Relaxed structures from a DFT study of a vacancy of Al in Al2O3 (C2/m)

They can include metastable forms and reference structures, such as a clean host or a free molecule. Learned potentials proposed many of the starting structures, and made any amorphous part.

A periodic cell (Al75O114, charge -3), relaxed in DD-r2SCAN (33.2% exact exchange):
189
Lattice="1.3586 11.5454 -5.41 -10.3475 5.7727 -5.41 3.1359 7.2159 10.82" pbc="T T T"
Al -8.38 17.306 -9.251
O -7.954 11.509 -7.559
O -7.947 14.42 -7.556
O -7.974 17.315 -7.538
Al -5.119 12.988 -7.015
Al -5.155 15.899 -6.984
O -4.192 11.545 -6.72
O -4.226 14.455 -6.719
Al -8.251 10.073 -6.419
Al -8.233 12.967 -6.429
Al -2.403 14.43 -6.378
Al -8.249 15.862 -6.413
O -6.438 12.982 -5.856
O -6.43 10.091 -5.768
O -6.448 15.91 -5.774
O -6.437 18.784 -5.767
O -0.695 11.544 -5.635
O -8.433 11.503 -5.116
O -8.428 14.466 -5.106
O -8.397 8.654 -5.03
O -2.598 10.035 -5.036
O -2.613 13.054 -5.039
O -2.559 15.903 -5.042
Al -0.756 10.145 -4.456
Al -6.596 5.785 -4.376
Al -6.59 8.691 -4.399
Al -6.628 11.601 -4.38
Al -0.769 12.93 -4.446
Al -6.638 14.391 -4.365
Al -6.602 17.319 -4.41
Al -6.589 20.239 -4.414
O -4.775 8.664 -4.077
O 1.079 10.067 -4.118
O -4.787 11.549 -4.088
O 1.074 12.996 -4.108
O -4.8 14.475 -4.09
O -4.769 17.362 -4.097
Al -3.839 7.228 -3.8
Al -3.85 10.115 -3.806
Al -3.896 13.014 -3.817
Al -3.85 15.905 -3.816
O -7.042 12.992 -3.417
O -6.884 4.325 -3.269
O -6.889 7.242 -3.268
O -1.04 8.642 -3.305
O -6.912 10.126 -3.277
O -1.031 14.43 -3.306
O -6.916 15.882 -3.281
O -6.89 18.781 -3.296
O -1.072 11.53 -3.229
O -3.361 13.005 -2.178
O -3.457 4.346 -2.104
O -3.459 7.237 -2.101
O -3.435 10.107 -2.115
O -3.435 15.893 -2.127
O -3.472 18.768 -2.115
Al -0.64 5.712 -1.603
Al -6.502 7.278 -1.579
Al -0.654 8.636 -1.612
Al -6.514 10.249 -1.583
Al -0.646 11.535 -1.569
Al -0.661 14.42 -1.612
Al -6.51 15.766 -1.585
Al -0.64 17.32 -1.603
Al -6.499 18.768 -1.599
Al -6.518 21.756 -1.599
O 0.257 4.244 -1.335
O -5.588 5.81 -1.3
O 0.271 7.182 -1.335
O -5.599 8.738 -1.302
O 0.272 10.082 -1.308
O 0.274 12.988 -1.296
O 0.266 15.864 -1.317
O -5.606 17.287 -1.321
O -5.597 20.248 -1.324
O -5.514 11.585 -1.163
O -5.52 14.419 -1.163
Al -3.759 5.788 -0.976
Al -3.775 8.694 -0.965
Al -3.704 11.576 -1.028
Al 2.096 12.984 -0.986
Al -3.71 14.423 -1.026
Al -3.78 17.309 -0.981
Al -3.764 20.222 -1.01
O -1.948 2.886 -0.367
O -1.933 5.775 -0.369
O -1.933 8.652 -0.364
O -7.816 10.121 -0.356
O -1.93 14.448 -0.368
O -1.938 17.327 -0.374
O -1.928 11.533 -0.346
O -7.772 12.988 -0.271
Al -5.875 12.996 -0.072
O -3.941 12.995 0.225
O -3.919 7.233 0.371
O -3.892 10.1 0.392
O 1.928 11.566 0.373
O 1.925 14.432 0.369
O -3.897 15.881 0.382
O -3.925 18.748 0.354
O -3.899 21.629 0.371
Al -2.084 4.314 0.98
Al -2.077 7.213 0.982
Al -2.099 10.097 0.998
Al -8.059 11.562 0.999
Al -2.208 12.987 0.997
Al -2.11 15.875 0.991
Al -2.102 18.758 0.977
O -0.257 4.341 1.309
O -0.244 7.213 1.303
O -6.115 8.757 1.329
O -0.269 10.091 1.318
O -6.205 11.691 1.34
O -0.315 12.988 1.316
O -6.206 14.282 1.339
O -0.287 15.87 1.309
O -6.117 17.205 1.315
O -0.279 18.762 1.306
O -6.12 20.152 1.296
Al 0.647 2.881 1.596
Al 0.705 5.777 1.589
Al -5.212 7.285 1.599
Al 0.697 8.653 1.588
Al -5.191 10.261 1.608
Al 0.629 11.554 1.596
Al 0.631 14.421 1.598
Al -5.189 15.708 1.608
Al 0.636 17.315 1.604
Al -5.216 18.679 1.578
Al -5.212 21.615 1.578
O -2.394 5.773 2.11
O -2.384 8.641 2.119
O -2.417 11.538 2.123
O -2.423 14.433 2.117
O 3.398 15.887 2.119
O -2.387 17.329 2.12
O -2.388 20.201 2.109
Al -6.623 12.98 2.868
O 1.037 2.879 3.294
O 1.039 5.749 3.294
O 1.035 8.68 3.291
O -4.736 10.106 3.29
O 1.029 11.554 3.291
O 1.025 14.422 3.296
O -4.736 15.853 3.29
O 1.022 17.297 3.29
O 1.024 20.226 3.29
O -4.869 12.981 3.394
Al -1.996 8.645 3.814
Al -2.035 11.545 3.814
Al -2.039 14.43 3.811
Al -2.006 17.328 3.826
O -6.823 11.552 4.003
O -6.824 14.401 4.004
O -1.057 7.209 4.089
O -1.098 10.108 4.098
O -1.105 12.986 4.105
O -1.101 15.862 4.098
Al 0.728 4.323 4.419
Al 0.836 7.213 4.379
Al 0.729 10.105 4.414
Al 0.73 12.987 4.428
Al 0.729 15.878 4.432
Al 0.822 18.763 4.412
Al -5.072 11.536 4.467
Al -5.072 14.431 4.47
O -3.293 8.646 5.042
O 2.53 10.088 5.048
O 2.558 12.976 5.044
O 2.547 15.863 5.04
O -3.279 11.536 5.084
O -3.28 14.426 5.085
O 0.539 5.766 5.763
O 0.541 8.662 5.758
O 0.572 11.545 5.771
O 0.576 14.409 5.78
O -5.242 12.981 5.864
Al 2.289 8.636 6.407
Al -3.448 10.102 6.412
Al 2.406 11.504 6.396
Al 2.402 14.425 6.386
O -1.627 10.107 6.724
O -1.627 12.994 6.744
Al -0.712 8.656 7.014
Al -0.697 11.548 7.02
O 2.088 7.213 7.54
O 2.032 10.081 7.525
O 2.102 12.959 7.517
Al 2.465 9.963 9.219

A periodic cell (Al75O114, charge -1, net moment 2 μB), relaxed in r2SCAN:
189
Lattice="1.3651 11.64 -5.4524 -10.4439 5.82 -5.4524 3.1743 7.275 10.9047" pbc="T T T"
Al -8.428 14.689 -9.313
O -8.03 11.629 -7.587
O -8.044 14.557 -7.589
O -7.945 17.451 -7.49
Al -5.175 13.084 -7.059
Al -5.204 16.002 -7.075
O -4.228 11.639 -6.771
O -4.263 14.555 -6.774
Al -8.331 13.08 -6.472
Al -8.343 10.158 -6.446
Al -2.413 14.549 -6.449
Al -8.353 15.959 -6.418
O -6.488 10.195 -5.826
O -6.495 13.098 -5.83
O -6.51 16.018 -5.831
O -6.511 18.895 -5.826
O -0.578 11.639 -5.664
O -8.467 8.734 -5.085
O -2.601 10.168 -5.081
O -8.489 11.631 -5.093
O -2.599 13.114 -5.085
O -8.489 14.541 -5.08
O -2.585 16.013 -5.087
Al -6.761 5.82 -4.457
Al -6.665 8.725 -4.464
Al -6.658 11.631 -4.471
Al -6.654 14.543 -4.458
Al -0.799 10.208 -4.401
Al -0.799 13.067 -4.405
Al -6.664 17.466 -4.447
Al -6.657 20.385 -4.426
O 1.026 10.259 -4.203
O 1.026 13.018 -4.204
O -4.825 8.731 -4.123
O -4.821 11.642 -4.124
O -4.82 14.557 -4.131
O -4.819 17.465 -4.128
Al -3.9 7.266 -3.844
Al -3.885 10.185 -3.839
Al -3.881 13.096 -3.845
Al -3.874 16.01 -3.844
O -6.981 4.36 -3.32
O -6.985 7.278 -3.321
O -1.09 8.728 -3.3
O -6.965 10.189 -3.321
O -6.967 13.094 -3.331
O -1.091 14.549 -3.304
O -6.966 16.004 -3.323
O -6.964 18.929 -3.315
O -6.949 21.851 -3.314
O -1.201 11.639 -3.24
O -3.49 4.371 -2.141
O -3.491 7.27 -2.132
O -3.502 10.178 -2.124
O -3.501 13.106 -2.132
O -3.488 16.02 -2.132
O -3.489 18.934 -2.13
Al -0.653 5.77 -1.609
Al -6.576 7.27 -1.622
Al -0.661 8.708 -1.608
Al -6.561 10.184 -1.621
Al -0.664 11.63 -1.597
Al -6.554 13.103 -1.629
Al -0.661 14.544 -1.611
Al -6.563 16.031 -1.617
Al -0.661 17.454 -1.614
Al -6.565 18.975 -1.602
Al -6.563 21.972 -1.587
O 0.262 4.299 -1.331
O -5.64 5.819 -1.317
O 0.267 7.248 -1.313
O -5.64 8.723 -1.316
O 0.277 10.177 -1.319
O -5.633 11.642 -1.317
O 0.282 13.083 -1.322
O -5.635 14.568 -1.324
O 0.276 15.999 -1.313
O -5.64 17.495 -1.328
O -5.646 20.443 -1.333
Al -3.791 5.812 -0.997
Al -3.794 8.722 -0.997
Al -3.786 11.643 -1.001
Al 2.095 13.123 -0.961
Al -3.79 14.56 -1
Al -3.797 17.48 -0.995
Al -3.81 20.402 -0.982
O -1.976 2.916 -0.373
O -1.953 5.812 -0.365
O -1.956 8.725 -0.363
O -7.864 10.177 -0.376
O -1.959 11.636 -0.354
O -7.855 13.095 -0.407
O -1.956 14.551 -0.371
O -1.959 17.463 -0.371
Al 0 0 0
O -3.947 7.272 0.372
O -3.949 10.184 0.372
O 1.95 11.64 0.407
O -3.946 13.098 0.355
O 1.958 14.558 0.376
O -3.949 16.01 0.364
O -3.953 18.923 0.366
O -3.93 21.818 0.374
Al -2.095 4.332 0.983
Al -2.109 7.254 0.996
Al -2.116 10.175 1
Al -8.001 11.612 0.962
Al -2.12 13.092 1.002
Al -2.112 16.012 0.998
Al -2.114 18.922 0.998
O -0.26 4.291 1.334
O -0.266 7.24 1.329
O -6.181 8.735 1.314
O -0.271 10.166 1.324
O -6.187 11.652 1.323
O -0.273 13.093 1.317
O -6.182 14.557 1.32
O -0.265 16.012 1.317
O -6.173 17.486 1.314
O -0.266 18.916 1.318
O -6.168 20.435 1.332
Al 0.657 2.763 1.588
Al 0.66 5.759 1.603
Al -5.244 7.28 1.614
Al 0.658 8.703 1.618
Al -5.245 10.191 1.612
Al 0.649 11.632 1.63
Al -5.242 13.104 1.598
Al 0.655 14.551 1.622
Al -5.245 16.027 1.609
Al 0.67 17.464 1.623
Al -5.252 18.965 1.61
O -2.417 5.801 2.13
O -2.418 8.714 2.133
O -2.404 11.629 2.133
O -2.403 14.556 2.125
O -2.415 17.465 2.133
O -2.416 20.363 2.141
O -4.705 13.096 3.241
O 1.044 2.884 3.315
O 1.059 5.805 3.315
O 1.06 8.731 3.324
O -4.814 10.186 3.304
O 1.061 11.641 3.332
O 1.06 14.546 3.321
O -4.815 16.007 3.301
O 1.08 17.456 3.321
O 1.075 20.375 3.321
Al -2.031 8.724 3.845
Al -2.024 11.639 3.846
Al -2.021 14.55 3.84
Al -2.005 17.469 3.845
O -1.086 7.269 4.129
O -1.086 10.177 4.132
O -1.084 13.092 4.125
O -1.081 16.004 4.124
O -6.931 11.716 4.205
O -6.932 14.476 4.203
Al 0.751 4.35 4.427
Al 0.758 7.268 4.447
Al -5.107 11.668 4.405
Al -5.106 14.526 4.402
Al 0.748 10.192 4.459
Al 0.752 13.104 4.471
Al 0.759 16.01 4.465
Al 0.855 18.915 4.458
O -3.321 8.722 5.088
O 2.583 10.193 5.081
O -3.306 11.621 5.086
O 2.583 13.104 5.093
O -3.305 14.567 5.082
O 2.561 16 5.085
O -5.327 13.096 5.665
O 0.605 5.839 5.827
O 0.604 8.717 5.832
O 0.59 11.636 5.831
O 0.582 14.539 5.826
Al 2.447 8.776 6.419
Al -3.492 10.186 6.45
Al 2.438 14.577 6.447
Al 2.425 11.655 6.473
O -1.642 10.18 6.774
O -1.678 13.096 6.772
Al -0.701 8.733 7.076
Al -0.731 11.651 7.06
O 2.039 7.283 7.491
O 2.139 10.177 7.589
O 2.125 13.106 7.588
Al 2.523 10.046 9.314

A periodic cell (Al75O114, charge -2, net moment 1 μB), relaxed in r2SCAN:
189
Lattice="1.3651 11.64 -5.4524 -10.4439 5.82 -5.4524 3.1743 7.275 10.9047" pbc="T T T"
Al -8.454 17.447 -9.325
O -8.033 11.607 -7.59
O -8.027 14.539 -7.588
O -8.042 17.459 -7.595
Al -5.162 13.091 -7.072
Al -5.191 16.028 -7.055
O -4.236 11.637 -6.765
O -4.269 14.57 -6.764
Al -8.33 10.138 -6.483
Al -8.323 13.076 -6.468
Al -8.331 16.01 -6.47
Al -2.421 14.546 -6.441
O -6.487 13.093 -5.867
O -6.485 10.19 -5.824
O -6.503 16.019 -5.825
O -6.5 18.931 -5.809
O -0.694 11.634 -5.682
O -8.464 8.744 -5.072
O -2.625 10.123 -5.077
O -8.475 11.659 -5.082
O -2.623 13.159 -5.092
O -8.475 14.533 -5.076
O -2.589 16.026 -5.084
Al -0.759 10.228 -4.489
Al -6.635 11.609 -4.505
Al -0.763 13.032 -4.485
Al -6.643 14.603 -4.493
Al -6.655 5.826 -4.415
Al -6.646 8.738 -4.425
Al -6.662 17.489 -4.431
Al -6.653 20.414 -4.442
O -4.819 8.736 -4.115
O 1.093 10.149 -4.139
O -4.831 11.662 -4.112
O 1.091 13.102 -4.144
O -4.84 14.576 -4.114
O -4.816 17.504 -4.133
Al -3.886 13.121 -3.857
Al -3.874 7.285 -3.833
Al -3.883 10.195 -3.837
Al -3.884 16.04 -3.845
O -7.044 13.105 -3.422
O -6.951 4.357 -3.3
O -6.954 7.295 -3.291
O -1.049 8.716 -3.327
O -6.948 10.215 -3.314
O -1.076 11.623 -3.252
O -1.042 14.541 -3.334
O -6.952 16.011 -3.316
O -6.956 18.944 -3.315
O -3.383 13.111 -2.201
O -3.494 4.38 -2.126
O -3.494 7.297 -2.121
O -3.475 10.193 -2.135
O -3.473 16.022 -2.146
O -3.507 18.923 -2.131
Al -0.652 5.765 -1.614
Al -6.561 7.333 -1.588
Al -0.667 8.708 -1.621
Al -6.567 10.323 -1.595
Al -0.648 11.629 -1.577
Al -0.662 14.538 -1.627
Al -6.562 15.908 -1.597
Al -0.652 17.462 -1.617
Al -6.555 18.93 -1.603
Al -6.574 21.937 -1.61
O 0.269 4.294 -1.331
O -5.639 5.855 -1.31
O 0.272 7.244 -1.325
O -5.652 8.805 -1.314
O 0.28 10.159 -1.299
O 0.283 13.093 -1.308
O 0.274 15.998 -1.337
O -5.656 17.435 -1.33
O -5.647 20.419 -1.329
O -5.58 11.702 -1.212
O -5.583 14.519 -1.211
Al -3.794 5.835 -0.991
Al -3.812 8.765 -0.979
Al -3.742 11.674 -1.044
Al 2.117 13.1 -0.998
Al -3.745 14.541 -1.042
Al -3.815 17.453 -0.99
Al -3.802 20.39 -1.016
O -1.961 2.912 -0.376
O -1.957 5.821 -0.374
O -1.96 8.728 -0.369
O -7.885 10.205 -0.365
O -1.949 11.629 -0.352
O -1.947 14.566 -0.377
O -1.959 17.467 -0.38
O -7.84 13.097 -0.282
Al -5.926 13.104 -0.066
O -3.983 13.103 0.215
O -3.958 7.292 0.372
O -3.939 10.192 0.385
O 1.954 11.643 0.377
O 1.947 14.551 0.369
O -3.936 16.003 0.374
O -3.958 18.901 0.363
O -3.931 21.808 0.38
Al -2.111 4.344 0.986
Al -2.115 7.273 0.99
Al -2.132 10.188 1.003
Al -8.127 11.662 1.006
Al -2.228 13.095 1.002
Al -2.127 16.001 0.991
Al -2.12 18.911 0.982
O -0.264 4.368 1.31
O -0.268 7.275 1.311
O -6.171 8.829 1.339
O -0.281 10.187 1.322
O -6.255 11.786 1.338
O -0.314 13.097 1.321
O -6.254 14.405 1.337
O -0.288 16.001 1.314
O -6.164 17.352 1.336
O -0.282 18.915 1.314
O -6.167 20.32 1.324
Al 0.659 2.903 1.605
Al 0.665 5.82 1.607
Al -5.26 7.347 1.613
Al 0.655 8.736 1.607
Al -5.239 10.343 1.623
Al 0.635 11.655 1.607
Al 0.638 14.542 1.609
Al -5.231 15.841 1.618
Al 0.642 17.456 1.613
Al -5.255 18.837 1.603
Al -5.249 21.793 1.603
O -2.417 5.816 2.124
O -2.412 8.718 2.133
O -2.444 11.637 2.136
O -2.445 14.551 2.129
O 3.431 16.025 2.136
O -2.411 17.467 2.13
O -2.414 20.364 2.132
Al -6.682 13.089 2.898
O 1.061 2.91 3.314
O 1.068 5.812 3.308
O 1.064 8.741 3.306
O -4.776 10.188 3.316
O 1.051 11.646 3.312
O 1.041 14.54 3.32
O -4.766 15.983 3.312
O 1.036 17.438 3.312
O 1.039 20.388 3.308
O -4.911 13.087 3.414
Al -2.017 8.717 3.842
Al -2.045 11.637 3.839
Al -2.047 14.543 3.835
Al -2.001 17.463 3.836
O -6.879 11.651 4.037
O -6.874 14.528 4.036
O -1.065 7.27 4.115
O -1.098 10.186 4.121
O -1.106 13.089 4.134
O -1.103 15.988 4.128
Al 0.744 4.363 4.449
Al 0.835 7.276 4.425
Al 0.744 10.189 4.444
Al 0.85 18.913 4.439
Al -5.111 11.629 4.497
Al 0.744 13.093 4.46
Al -5.106 14.543 4.498
Al 0.745 16.006 4.465
O -3.319 8.717 5.084
O 2.561 10.173 5.083
O -3.302 11.631 5.119
O 2.588 13.085 5.089
O -3.301 14.549 5.123
O 2.578 15.997 5.084
O 0.551 5.818 5.801
O 0.554 8.733 5.797
O 0.587 11.639 5.813
O 0.59 14.53 5.825
O -5.275 13.094 5.908
Al 2.437 11.604 6.448
Al 2.433 14.546 6.441
Al 2.319 8.712 6.456
Al -3.472 10.181 6.459
O -1.636 10.189 6.775
O -1.635 13.1 6.794
Al -0.713 8.726 7.062
Al -0.696 11.642 7.068
O 2.118 7.278 7.598
O 2.065 10.17 7.584
O 2.129 13.069 7.58
Al 2.506 10.055 9.29

A periodic cell (Al75O114, charge -3), relaxed in r2SCAN:
189
Lattice="1.3651 11.64 -5.4524 -10.4439 5.82 -5.4524 3.1743 7.275 10.9047" pbc="T T T"
Al -8.462 17.448 -9.322
O -8.032 11.604 -7.619
O -8.025 14.539 -7.616
O -8.052 17.457 -7.596
Al -5.17 13.094 -7.07
Al -5.206 16.028 -7.038
O -4.235 11.639 -6.773
O -4.269 14.572 -6.771
Al -8.329 10.157 -6.471
Al -8.311 13.073 -6.481
Al -8.328 15.992 -6.464
Al -2.431 14.547 -6.431
O -6.502 13.088 -5.904
O -6.493 10.173 -5.814
O -6.511 16.041 -5.819
O -6.5 18.937 -5.813
O -0.707 11.638 -5.68
O -8.51 11.598 -5.155
O -8.475 8.726 -5.069
O -2.626 10.116 -5.076
O -2.64 13.162 -5.08
O -8.506 14.585 -5.144
O -2.585 16.032 -5.081
Al -0.767 10.23 -4.49
Al -0.78 13.035 -4.481
Al -6.659 5.833 -4.409
Al -6.652 8.763 -4.431
Al -6.69 11.697 -4.41
Al -6.701 14.509 -4.394
Al -6.664 17.46 -4.442
Al -6.652 20.404 -4.447
O 1.084 10.151 -4.152
O -4.821 8.734 -4.11
O -4.833 11.643 -4.121
O 1.079 13.102 -4.142
O -4.846 14.594 -4.122
O -4.815 17.504 -4.129
Al -3.878 7.286 -3.83
Al -3.889 10.197 -3.837
Al -3.934 13.121 -3.85
Al -3.889 16.035 -3.846
O -7.101 13.098 -3.437
O -6.947 4.36 -3.294
O -6.952 7.301 -3.292
O -1.051 8.714 -3.331
O -6.973 10.21 -3.301
O -1.085 11.625 -3.254
O -1.042 14.547 -3.331
O -6.978 16.012 -3.304
O -6.953 18.935 -3.321
O -3.392 13.111 -2.199
O -3.49 4.381 -2.122
O -3.492 7.295 -2.119
O -3.468 10.189 -2.133
O -3.468 16.023 -2.144
O -3.504 18.922 -2.133
Al -0.645 5.762 -1.616
Al -6.56 7.336 -1.59
Al -0.66 8.708 -1.624
Al -6.569 10.33 -1.593
Al -0.652 11.63 -1.58
Al -0.667 14.538 -1.624
Al -6.566 15.897 -1.596
Al -0.646 17.462 -1.615
Al -6.556 18.922 -1.611
Al -6.574 21.931 -1.611
O 0.259 4.282 -1.344
O -5.638 5.856 -1.31
O 0.273 7.243 -1.344
O -5.649 8.807 -1.312
O 0.273 10.165 -1.317
O 0.275 13.094 -1.305
O 0.267 15.994 -1.326
O -5.655 17.43 -1.331
O -5.646 20.412 -1.334
O -5.564 11.68 -1.174
O -5.569 14.537 -1.174
Al -3.793 5.835 -0.985
Al -3.809 8.765 -0.975
Al -3.738 11.672 -1.04
Al 2.113 13.091 -0.994
Al -3.744 14.54 -1.038
Al -3.814 17.451 -0.99
Al -3.797 20.388 -1.02
O -1.966 2.91 -0.371
O -1.951 5.822 -0.373
O -1.951 8.722 -0.368
O -7.886 10.203 -0.36
O -1.948 14.566 -0.372
O -1.956 17.469 -0.378
O -1.946 11.627 -0.349
O -7.841 13.094 -0.274
Al -5.928 13.102 -0.074
O -3.975 13.101 0.224
O -3.952 7.291 0.374
O -3.926 10.182 0.395
O 1.946 11.66 0.378
O 1.943 14.55 0.372
O -3.93 16.012 0.386
O -3.957 18.901 0.357
O -3.932 21.806 0.375
Al -2.101 4.349 0.99
Al -2.095 7.272 0.991
Al -2.118 10.18 1.007
Al -8.13 11.657 1.01
Al -2.229 13.093 1.006
Al -2.128 16.005 1
Al -2.119 18.912 0.986
O -0.259 4.376 1.319
O -0.246 7.272 1.313
O -6.168 8.827 1.339
O -0.271 10.175 1.328
O -6.258 11.785 1.349
O -0.317 13.094 1.326
O -6.259 14.4 1.348
O -0.289 16 1.319
O -6.17 17.348 1.325
O -0.28 18.915 1.315
O -6.173 20.319 1.306
Al 0.652 2.904 1.608
Al 0.71 5.824 1.601
Al -5.258 7.343 1.611
Al 0.701 8.725 1.6
Al -5.237 10.342 1.619
Al 0.634 11.649 1.608
Al 0.636 14.539 1.61
Al -5.235 15.84 1.62
Al 0.641 17.456 1.616
Al -5.261 18.834 1.589
Al -5.257 21.794 1.59
O -2.412 5.82 2.127
O -2.402 8.712 2.136
O -2.439 11.634 2.14
O -2.444 14.55 2.134
O 3.431 16.017 2.137
O -2.406 17.47 2.137
O -2.406 20.366 2.125
Al -6.682 13.086 2.896
O 1.049 2.903 3.319
O 1.053 5.796 3.318
O 1.048 8.751 3.316
O -4.776 10.189 3.314
O 1.041 11.649 3.316
O 1.036 14.54 3.321
O -4.777 15.983 3.314
O 1.036 17.439 3.314
O 1.038 20.391 3.314
O -4.913 13.088 3.42
Al -2.009 8.716 3.844
Al -2.048 11.639 3.844
Al -2.051 14.548 3.841
Al -2.019 17.47 3.856
O -6.881 11.646 4.038
O -6.883 14.52 4.039
O -1.061 7.268 4.121
O -1.102 10.19 4.13
O -1.11 13.093 4.138
O -1.106 15.992 4.13
Al 0.849 7.273 4.411
Al 0.74 10.188 4.446
Al 0.836 18.917 4.445
Al 0.74 4.358 4.452
Al -5.113 11.63 4.501
Al 0.741 13.093 4.461
Al -5.113 14.55 4.503
Al 0.74 16.008 4.465
O -3.317 8.717 5.081
O 2.557 10.172 5.086
O -3.304 11.631 5.122
O 2.585 13.083 5.082
O -3.305 14.544 5.123
O 2.575 15.994 5.079
O 0.55 5.813 5.809
O 0.553 8.733 5.803
O 0.584 11.64 5.817
O 0.587 14.527 5.826
O -5.281 13.088 5.913
Al 2.434 11.598 6.448
Al 2.43 14.544 6.438
Al 2.315 8.706 6.46
Al -3.472 10.185 6.464
O -1.635 10.19 6.776
O -1.635 13.101 6.796
Al -0.713 8.727 7.068
Al -0.698 11.643 7.075
O 2.114 7.272 7.603
O 2.059 10.164 7.585
O 2.128 13.066 7.576
Al 2.499 10.049 9.292
